Relaxed structures from a DFT study of ZrCl4 adsorbed on GaN(0001), with NH2 on three in four of the top Ga atoms and NH3 on the rest

They can include metastable forms and reference structures, such as a clean host or a free molecule. Learned potentials proposed many of the starting structures, and made any amorphous part.

A slab (Cl4Ga48H36N60Zr), relaxed in r2SCAN+rVV10 with the first 57 atoms held:
149
Lattice="11.0056 0 0 -5.5028 9.5311 0 0 0 33" pbc="T T F"
H 1.828 0.011 5
H -0.904 1.588 5
H 1.828 3.165 5
H 7.331 3.188 5
H 4.598 4.766 5
H 7.33 6.342 5
H 1.827 6.365 5
H -0.904 7.942 5
H 1.828 9.52 5
N 7.339 0.003 6.02
N 4.586 1.588 5.954
N 10.085 1.588 6.02
N 1.836 3.18 6.02
N 7.339 3.174 6.02
N -0.917 4.766 5.954
N 4.582 4.766 6.02
N -3.667 6.357 6.02
N 1.836 6.351 6.02
N -0.921 7.942 6.02
N 4.586 7.943 5.954
N -3.667 9.528 6.02
Ga 3.708 0.068 6.603
Ga 0.917 1.588 6.64
Ga 6.341 1.589 6.604
Ga 3.708 3.109 6.603
Ga -1.795 3.245 6.604
Ga 0.839 4.766 6.603
Ga 6.42 4.766 6.64
Ga -1.795 6.286 6.603
Ga 3.708 6.422 6.603
Ga 0.917 7.943 6.64
Ga 6.342 7.943 6.603
Ga 3.708 9.463 6.604
N 3.668 0 8.56
N 9.171 0 8.56
N 0.917 1.589 8.56
N 6.42 1.589 8.56
N -1.834 3.177 8.56
N 3.668 3.177 8.56
N 0.917 4.766 8.56
N 6.42 4.766 8.56
N -1.834 6.354 8.56
N 3.668 6.354 8.56
N -4.586 7.943 8.56
N 0.917 7.943 8.56
Ga 1.834 0 9.198
Ga 7.337 0 9.198
Ga -0.917 1.589 9.198
Ga 4.586 1.589 9.198
Ga 1.834 3.177 9.198
Ga 7.337 3.177 9.198
Ga -0.917 4.766 9.198
Ga 4.586 4.766 9.198
Ga -3.668 6.354 9.198
Ga 1.834 6.354 9.198
Ga -0.917 7.943 9.198
Ga 4.586 7.943 9.198
N 4.591 1.584 11.147
N 10.083 1.589 11.133
N 1.837 3.182 11.133
N 7.335 3.184 11.141
N -0.917 4.773 11.146
N 4.592 4.764 11.139
N 1.83 6.36 11.145
N 7.334 6.352 11.144
N -0.913 7.943 11.148
N 4.585 7.937 11.147
N -3.664 9.525 11.131
N 1.829 9.525 11.141
Ga 0.92 1.585 11.744
Ga 6.432 1.59 11.791
Ga -1.837 3.184 11.78
Ga 3.675 3.177 11.778
Ga 0.918 4.771 11.786
Ga 6.42 4.767 11.814
Ga 3.664 6.343 11.791
Ga -1.841 6.362 11.799
Ga -4.584 7.942 11.789
Ga 0.916 7.943 11.822
Ga -1.835 9.527 11.792
Ga 3.662 9.527 11.776
N 3.654 0 13.747
N 9.17 0.003 13.723
N 0.921 1.581 13.656
N 6.439 1.593 13.732
N -1.822 3.184 13.725
N 3.668 3.166 13.721
N 0.922 4.76 13.739
N 3.665 6.336 13.734
N -1.845 6.362 13.746
N -4.588 7.957 13.738
N 6.419 4.766 13.751
N 0.917 7.944 13.766
Ga -0.886 1.589 14.297
Ga 4.596 1.58 14.31
Ga 1.824 3.143 14.314
Ga -0.911 4.776 14.331
Ga 4.574 7.941 14.304
Ga 1.814 0.028 14.375
Ga 7.341 0.006 14.421
Ga 7.352 3.186 14.413
Ga 4.585 4.747 14.413
Ga 1.839 6.351 14.422
Ga 7.32 6.361 14.418
Ga -0.922 7.945 14.424
N -0.838 1.636 16.224
N 1.798 3.025 16.237
N 7.21 0.02 16.318
N 1.663 0.177 16.302
N 4.819 1.625 16.278
N 7.485 3.403 16.295
N 4.654 4.52 16.303
N -1.015 4.927 16.32
N 7.065 6.401 16.303
N 1.895 6.498 16.314
N 4.491 7.74 16.274
N -0.88 7.826 16.321
H 5.679 1.07 16.477
H 9.594 2.43 16.498
H 4.968 2.626 16.512
H 2.741 2.805 16.549
H -1.013 5.952 16.513
H 5.272 7.093 16.501
H 3.571 7.297 16.481
H 9.597 0.862 16.561
H 1.673 3.969 16.595
H -1.93 4.517 16.588
H 2.576 0.069 16.738
H 6.589 3.696 16.673
H 5.272 5.196 16.741
H 7.367 5.538 16.743
H 0.991 6.766 16.697
H -0.206 8.469 16.729
H 1.911 8.641 16.724
H -4.34 8.899 16.657
H 3.788 4.558 16.826
H -3.5 7.147 16.826
H -1.751 7.982 16.813
H 7.713 0.704 16.869
H 4.111 1.298 16.943
H 7.782 2.646 16.899
H -0.307 4.537 16.947
H 2.211 5.731 16.895
H 4.608 8.509 16.937
Zr 0.722 1.784 17.928
Cl 3.002 1.342 18.853
Cl 1.125 4.1 18.853
Cl 5.678 9.077 18.871
Cl 9.514 2.314 18.968

A slab (Ga48H36N60), relaxed in r2SCAN+rVV10 with the first 57 atoms held:
144
Lattice="11.0056 0 0 -5.5028 9.5311 0 0 0 29" pbc="T T F"
H 1.828 0.011 5
H -0.904 1.588 5
H 1.828 3.165 5
H 7.331 3.188 5
H 4.598 4.766 5
H 7.33 6.342 5
H 1.827 6.365 5
H -0.904 7.942 5
H 1.828 9.52 5
N 7.339 0.003 6.02
N 4.586 1.588 5.954
N 10.085 1.588 6.02
N 1.836 3.18 6.02
N 7.339 3.174 6.02
N -0.917 4.766 5.954
N 4.582 4.766 6.02
N -3.667 6.357 6.02
N 1.836 6.351 6.02
N -0.921 7.942 6.02
N 4.586 7.943 5.954
N -3.667 9.528 6.02
Ga 3.708 0.068 6.603
Ga 0.917 1.588 6.64
Ga 6.341 1.589 6.604
Ga 3.708 3.109 6.603
Ga -1.795 3.245 6.604
Ga 0.839 4.766 6.603
Ga 6.42 4.766 6.64
Ga -1.795 6.286 6.603
Ga 3.708 6.422 6.603
Ga 0.917 7.943 6.64
Ga 6.342 7.943 6.603
Ga 3.708 9.463 6.604
N 3.668 0 8.56
N 9.171 0 8.56
N 0.917 1.589 8.56
N 6.42 1.589 8.56
N -1.834 3.177 8.56
N 3.668 3.177 8.56
N 0.917 4.766 8.56
N 6.42 4.766 8.56
N -1.834 6.354 8.56
N 3.668 6.354 8.56
N -4.586 7.943 8.56
N 0.917 7.943 8.56
Ga 1.834 0 9.198
Ga 7.337 0 9.198
Ga -0.917 1.589 9.198
Ga 4.586 1.589 9.198
Ga 1.834 3.177 9.198
Ga 7.337 3.177 9.198
Ga -0.917 4.766 9.198
Ga 4.586 4.766 9.198
Ga -3.668 6.354 9.198
Ga 1.834 6.354 9.198
Ga -0.917 7.943 9.198
Ga 4.586 7.943 9.198
N 1.836 0.005 11.14
N 7.331 0 11.142
N -0.914 1.583 11.142
N 4.588 1.587 11.147
N 1.828 3.173 11.135
N 7.34 3.182 11.142
N -0.919 4.764 11.147
N 4.593 4.762 11.135
N 1.834 6.361 11.135
N 7.332 6.353 11.14
N -0.913 7.938 11.14
N 4.586 7.944 11.147
Ga 9.162 0.002 11.789
Ga 0.917 1.588 11.803
Ga 6.427 1.595 11.789
Ga 3.661 3.181 11.775
Ga 9.175 3.168 11.789
Ga 0.925 4.77 11.776
Ga 6.421 4.765 11.803
Ga 3.669 6.345 11.775
Ga -1.841 6.356 11.786
Ga -4.58 7.948 11.786
Ga 0.917 7.943 11.803
Ga -1.832 9.523 11.786
N 0.917 1.587 13.741
N 6.429 1.609 13.739
N -1.819 3.159 13.739
N 3.653 3.181 13.712
N 0.93 4.777 13.712
N 6.421 4.765 13.74
N 3.673 6.336 13.712
N -1.85 6.351 13.732
N 0.918 7.943 13.741
N -4.579 7.958 13.732
N -1.823 9.517 13.732
N 3.647 9.526 13.739
Ga 4.581 1.597 14.282
Ga -0.906 4.765 14.282
Ga 4.581 7.933 14.282
Ga 1.85 0.013 14.401
Ga 7.309 0.004 14.403
Ga 10.099 1.561 14.403
Ga 1.823 3.182 14.39
Ga 7.356 3.198 14.403
Ga 4.587 4.751 14.39
Ga 1.847 6.361 14.39
Ga 7.319 6.359 14.401
Ga -0.912 7.922 14.401
N 7.058 0.065 16.301
N 1.982 0.186 16.298
N 10.171 1.311 16.301
N 4.518 1.673 16.267
N 1.668 3.227 16.303
N 7.535 3.385 16.301
N 4.626 4.594 16.302
N -0.808 4.781 16.267
N 7.103 6.386 16.298
N 1.963 6.472 16.302
N -0.827 7.721 16.298
N 4.547 7.839 16.267
H 4.584 2.675 16.539
H 0.026 4.222 16.539
H 3.647 7.395 16.54
H 5.292 1.112 16.634
H 3.609 1.275 16.552
H 1.711 2.254 16.607
H -1.682 4.391 16.634
H 5.446 5.118 16.607
H -0.698 5.766 16.552
H 1.099 6.921 16.607
H 5.346 7.251 16.552
H 4.647 8.79 16.635
H 1.066 0.242 16.735
H 7.37 0.935 16.715
H 9.262 1.145 16.714
H 8.133 2.68 16.714
H 2.501 3.638 16.714
H 3.853 5.11 16.714
H 1.902 5.545 16.713
H 7.51 5.563 16.734
H -0.319 8.486 16.734
H -0.387 2.059 16.819
H 6.663 3.399 16.818
H -3.558 7.213 16.764
H -1.716 7.605 16.764
H 1.979 8.834 16.818
H -2.975 9.005 16.763
